Relaxed crystal structures

Ag2HgSiTe2Se2 (C2), relaxed in HSE06+D3:
{"group": "C2", "cell": {"a": 13.352, "b": 5.979, "c": 5.93, "beta": 114.82}, "sites": [["Ag", "4c", 0.2488, 0, 0.2925], ["Hg", "2a", 0, 0.5826, 0], ["Si", "2b", 0, 0.0713, 0.5], ["Te", "4c", 0.132, 0.8202, 0.831], ["Se", "4c", 0.1068, 0.2662, 0.3579]]}

Mg2HgTe3 (Cc), relaxed in HSE06+D3:
{"group": "Cc", "cell": {"a": 7.799, "b": 13.522, "c": 7.821, "beta": 109.17}, "sites": [["Mg", "4a", 0, 0.0824, 0], ["Mg", "4a", 0.0042, 0.2496, 0.5019], ["Hg", "4a", 0.0011, 0.4156, 1.0016], ["Te", "4a", 0.3733, 0.0857, 0.1229], ["Te", "4a", 0.3763, 0.2537, 0.6305], ["Te", "4a", 0.382, 0.4162, 0.1286]]}

RbErHgTe3 (Cmcm), relaxed in HSE06+D3:
{"group": "Cmcm", "cell": {"a": 4.366, "b": 15.551, "c": 11.454}, "sites": [["Rb", "4c", 0, 0.2459, 0.25], ["Er", "4a", 0, 0, 0], ["Hg", "4c", 0, 0.5439, 0.25], ["Te", "4c", 0, 0.9267, 0.25], ["Te", "8f", 0, 0.3661, 0.5422]]}

AgHg2AlSe4 (I-42m), relaxed in HSE06+D3:
{"group": "I-42m", "cell": {"a": 6.014, "c": 11.43}, "sites": [["Ag", "2a", 0, 0, 0], ["Hg", "4d", 0, 0.5, 0.25], ["Al", "2b", 0, 0, 0.5], ["Se", "8i", 0.2327, 0.2327, 0.3849]]}

Hg2CdSe2S (Cmc21), relaxed in HSE06+D3:
{"group": "Cmc2_1", "cell": {"a": 12.692, "b": 7.33, "c": 6.938}, "sites": [["Hg", "8b", 0.1619, 0.1726, 0], ["Cd", "4a", 0, 0.3431, 0.482], ["Se", "8b", 0.1641, 0.1683, 0.6193], ["S", "4a", 0, 0.3392, 0.1196]]}

Ag2HgSiSe4 (I-42m), relaxed in HSE06+D3:
{"group": "I-42m", "cell": {"a": 5.745, "c": 11.983}, "sites": [["Ag", "4d", 0, 0.5, 0.25], ["Hg", "2a", 0, 0, 0], ["Si", "2b", 0, 0, 0.5], ["Se", "8i", 0.221, 0.221, 0.3843]]}

Ag2HgSiSe4 (I-4), relaxed in HSE06+D3:
{"group": "I-4", "cell": {"a": 5.956, "c": 11.181}, "sites": [["Ag", "2a", 0, 0, 0], ["Ag", "2c", 0, 0.5, 0.25], ["Hg", "2d", 0, 0.5, 0.75], ["Si", "2b", 0, 0, 0.5], ["Se", "8g", 0.2743, 0.279, 0.1133]]}
